Relaxed structures from a DFT study of Ti substituting for Al at the Σ5 (310)[001] symmetric tilt grain boundary in CsCl-type IrAl

They can include metastable forms and reference structures, such as a clean host or a free molecule. Learned potentials proposed many of the starting structures, and made any amorphous part.

A slab (Al77Ir78Ti), relaxed in r2SCAN with the first 24 atoms held:
156
Lattice="8.9808 0 0 0 9.4666 0 0 0 38.58" pbc="T T F"
Al 1.499 7.913 16.852
Al 4.492 7.913 16.852
Al 7.486 7.913 16.852
Al 1.499 1.309 17.515
Al 4.492 1.309 17.515
Al 7.486 1.309 17.515
Ir 0.002 5.98 17.542
Ir 2.995 5.98 17.542
Ir 5.989 5.98 17.542
Al 1.499 4.112 18.808
Al 4.492 4.112 18.808
Al 7.486 4.112 18.808
Ir 0.002 9.014 18.815
Ir 2.995 9.014 18.815
Ir 5.989 9.014 18.815
Al 1.499 1.297 20.113
Al 4.492 1.297 20.113
Al 7.486 1.297 20.113
Ir 0.002 5.979 20.097
Ir 2.995 5.979 20.097
Ir 5.989 5.979 20.097
Al 1.499 7.908 20.777
Al 4.492 7.908 20.777
Al 7.486 7.908 20.777
Al 1.501 5.066 6.49
Al 4.494 5.066 6.49
Al 7.488 5.066 6.49
Ir 0.005 3.242 7.345
Ir 2.999 3.242 7.345
Ir 5.993 3.242 7.345
Al 1.5 1.298 8.037
Al 4.494 1.298 8.037
Al 7.488 1.298 8.037
Ir 0.003 6.148 8.191
Ir 2.997 6.148 8.191
Ir 5.991 6.148 8.191
Al 1.5 4.262 9.11
Al 4.494 4.262 9.11
Al 7.488 4.262 9.11
Ir 0.002 8.996 9.115
Ir 2.995 8.996 9.115
Ir 5.989 8.996 9.115
Al 1.5 7.114 9.977
Al 4.493 7.114 9.977
Al 7.487 7.114 9.977
Ir 0.003 2.337 10.098
Ir 2.997 2.337 10.098
Ir 5.991 2.337 10.098
Al 1.5 0.415 10.931
Al 4.493 0.415 10.931
Al 7.487 0.415 10.931
Ir 0.003 5.187 11.028
Ir 2.997 5.187 11.028
Ir 5.99 5.188 11.027
Al 1.5 3.264 11.93
Al 4.493 3.264 11.929
Al 7.487 3.264 11.929
Ir 0.003 7.991 11.965
Ir 2.996 7.991 11.965
Ir 5.99 7.991 11.965
Ir 0.002 1.347 12.908
Ir 2.996 1.347 12.907
Ir 5.99 1.347 12.907
Al 1.499 6.108 12.904
Al 4.493 6.108 12.904
Al 7.486 6.108 12.904
Ir 0.002 4.191 13.834
Ir 2.996 4.191 13.834
Ir 5.99 4.191 13.833
Al 1.499 8.907 13.83
Al 4.493 8.907 13.83
Al 7.486 8.907 13.83
Al 1.499 2.3 14.801
Al 4.493 2.3 14.8
Al 7.486 2.3 14.801
Ir 0.002 7.036 14.795
Ir 2.996 7.036 14.795
Ir 5.989 7.036 14.795
Ir 0.002 0.339 15.744
Ir 2.996 0.339 15.743
Ir 5.989 0.339 15.743
Al 1.499 5.124 15.734
Al 4.493 5.124 15.733
Al 7.486 5.124 15.734
Ir 0.003 3.208 16.716
Ir 2.996 3.208 16.716
Ir 5.99 3.208 16.714
Ir 0.004 3.202 20.903
Ir 2.994 3.202 20.903
Ir 5.989 3.202 20.902
Ir 0.002 0.33 21.891
Ir 2.995 0.33 21.892
Ir 5.989 0.33 21.888
Al 1.499 5.121 21.895
Al 4.493 5.121 21.894
Al 7.485 5.121 21.894
Al 1.499 2.293 22.81
Al 4.492 2.295 22.809
Al 7.486 2.295 22.809
Ir 0.003 7.03 22.858
Ir 2.995 7.03 22.858
Ir 5.989 7.03 22.854
Ir 0.003 4.182 23.786
Ir 2.995 4.182 23.786
Ir 5.989 4.183 23.787
Al 1.499 8.89 23.811
Al 4.492 8.89 23.808
Al 7.486 8.891 23.807
Ir 0.003 1.344 24.711
Ir 2.995 1.345 24.712
Ir 5.989 1.346 24.705
Al 1.499 6.097 24.735
Al 4.492 6.098 24.733
Al 7.487 6.098 24.733
Al 1.499 3.259 25.68
Al 4.492 3.261 25.677
Al 7.487 3.261 25.677
Ir 0.002 7.984 25.715
Ir 2.996 7.984 25.715
Ir 5.989 7.983 25.702
Al 4.501 0.423 26.648
Al 7.479 0.423 26.648
Ir 0.002 5.148 26.606
Ir 2.997 5.148 26.606
Ir 5.99 5.154 26.603
Al 1.5 0.417 26.665
Ir 0.002 2.335 27.536
Ir 2.998 2.335 27.537
Ir 5.99 2.344 27.529
Al 1.5 7.033 27.665
Al 4.501 7.043 27.663
Al 7.479 7.044 27.662
Ir 0.003 8.965 28.529
Ir 2.997 8.964 28.529
Ir 5.99 8.973 28.502
Al 1.499 4.288 28.58
Al 4.505 4.282 28.576
Al 7.475 4.282 28.576
Al 1.499 1.436 29.484
Al 4.506 1.435 29.471
Al 7.473 1.435 29.47
Ir 3.007 6.16 29.49
Ir 5.99 6.168 29.482
Ir 8.972 6.161 29.488
Ir 3 3.337 30.366
Ir 5.99 3.323 30.369
Ir 8.979 3.336 30.365
Ti 1.5 7.937 30.545
Al 4.502 7.917 30.608
Al 7.478 7.917 30.609
Ir 3.019 0.442 31.254
Ir 5.99 0.426 31.255
Ir 8.959 0.443 31.253
Al 1.498 2.266 32.074
Al 4.51 2.278 32.093
Al 7.47 2.279 32.093

A slab (Al77Ir78Ti), relaxed in r2SCAN with the first 24 atoms held:
156
Lattice="8.9808 0 0 0 9.4666 0 0 0 38.58" pbc="T T F"
Al 1.499 7.913 16.852
Al 4.492 7.913 16.852
Al 7.486 7.913 16.852
Al 1.499 1.309 17.515
Al 4.492 1.309 17.515
Al 7.486 1.309 17.515
Ir 0.002 5.98 17.542
Ir 2.995 5.98 17.542
Ir 5.989 5.98 17.542
Al 1.499 4.112 18.808
Al 4.492 4.112 18.808
Al 7.486 4.112 18.808
Ir 0.002 9.014 18.815
Ir 2.995 9.014 18.815
Ir 5.989 9.014 18.815
Al 1.499 1.297 20.113
Al 4.492 1.297 20.113
Al 7.486 1.297 20.113
Ir 0.002 5.979 20.097
Ir 2.995 5.979 20.097
Ir 5.989 5.979 20.097
Al 1.499 7.908 20.777
Al 4.492 7.908 20.777
Al 7.486 7.908 20.777
Ti 1.501 5.131 6.44
Al 4.523 5.088 6.448
Al 7.46 5.086 6.448
Ir 5.992 3.239 7.34
Ir 3.017 3.291 7.34
Ir 8.97 3.291 7.34
Al 1.502 1.331 8.046
Al 4.496 1.29 8.02
Al 7.485 1.291 8.021
Ir 0 6.143 8.157
Ir 2.999 6.142 8.158
Ir 5.991 6.164 8.194
Al 1.501 4.263 9.114
Al 4.513 4.268 9.113
Al 7.47 4.267 9.112
Ir 2.999 8.993 9.098
Ir 5.989 8.995 9.113
Ir 8.98 8.994 9.098
Al 1.5 7.114 9.964
Al 4.494 7.121 9.989
Al 7.487 7.122 9.989
Ir 0.006 2.341 10.092
Ir 2.995 2.342 10.091
Ir 5.991 2.335 10.092
Al 1.5 0.413 10.919
Al 4.489 0.417 10.925
Al 7.491 0.417 10.925
Ir 0.004 5.194 11.022
Ir 2.996 5.194 11.023
Ir 5.991 5.195 11.03
Al 1.5 3.264 11.93
Al 4.495 3.265 11.926
Al 7.486 3.265 11.926
Ir 0.004 7.993 11.96
Ir 2.994 7.993 11.96
Ir 5.99 7.995 11.968
Ir 0.002 1.348 12.905
Ir 2.996 1.349 12.904
Ir 5.99 1.348 12.904
Al 1.499 6.109 12.904
Al 4.491 6.11 12.906
Al 7.489 6.11 12.906
Ir 0.002 4.191 13.832
Ir 2.996 4.191 13.832
Ir 5.99 4.192 13.832
Al 1.499 8.909 13.829
Al 4.49 8.909 13.83
Al 7.488 8.909 13.83
Al 1.499 2.298 14.8
Al 4.494 2.3 14.799
Al 7.485 2.299 14.799
Ir 0.002 7.037 14.794
Ir 2.996 7.037 14.794
Ir 5.989 7.037 14.796
Ir 0.002 0.339 15.744
Ir 2.995 0.339 15.744
Ir 5.989 0.339 15.743
Al 1.499 5.124 15.733
Al 4.493 5.124 15.733
Al 7.486 5.124 15.733
Ir 0.004 3.207 16.715
Ir 2.995 3.207 16.715
Ir 5.99 3.208 16.715
Ir 0.002 3.204 20.904
Ir 2.996 3.204 20.904
Ir 5.989 3.203 20.904
Ir 0.002 0.332 21.89
Ir 2.995 0.332 21.89
Ir 5.989 0.331 21.889
Al 1.499 5.121 21.896
Al 4.492 5.121 21.896
Al 7.486 5.121 21.896
Al 1.499 2.297 22.811
Al 4.492 2.297 22.81
Al 7.486 2.296 22.81
Ir 0.002 7.03 22.853
Ir 2.996 7.03 22.853
Ir 5.989 7.03 22.853
Ir 0.002 4.184 23.789
Ir 2.996 4.184 23.789
Ir 5.989 4.184 23.79
Al 1.499 8.891 23.808
Al 4.492 8.891 23.808
Al 7.486 8.891 23.808
Ir 0.002 1.347 24.709
Ir 2.996 1.347 24.709
Ir 5.989 1.347 24.708
Al 1.499 6.099 24.734
Al 4.493 6.099 24.735
Al 7.486 6.099 24.734
Al 1.499 3.262 25.683
Al 4.493 3.261 25.683
Al 7.486 3.261 25.683
Ir 0.002 7.982 25.703
Ir 2.996 7.982 25.703
Ir 5.989 7.982 25.703
Ir 0.002 5.152 26.605
Ir 2.996 5.152 26.605
Ir 5.989 5.152 26.606
Al 1.499 0.423 26.651
Al 4.493 0.423 26.651
Al 7.486 0.423 26.651
Ir 0.003 2.341 27.537
Ir 2.996 2.341 27.537
Ir 5.99 2.341 27.537
Al 1.499 7.04 27.661
Al 4.493 7.04 27.661
Al 7.486 7.04 27.661
Ir 0.003 8.967 28.495
Ir 2.996 8.967 28.495
Ir 5.99 8.967 28.495
Al 1.499 4.287 28.592
Al 4.493 4.287 28.592
Al 7.486 4.287 28.592
Al 1.5 1.417 29.471
Al 4.493 1.417 29.471
Al 7.487 1.417 29.471
Ir 0.002 6.163 29.475
Ir 2.995 6.163 29.475
Ir 5.989 6.164 29.475
Ir 0.003 3.307 30.368
Ir 2.996 3.307 30.368
Ir 5.99 3.307 30.368
Al 1.5 7.924 30.559
Al 4.493 7.924 30.559
Al 7.487 7.924 30.559
Ir 0.004 0.409 31.244
Ir 2.997 0.409 31.244
Ir 5.991 0.409 31.244
Al 1.5 2.238 32.083
Al 4.494 2.238 32.083
Al 7.487 2.238 32.083
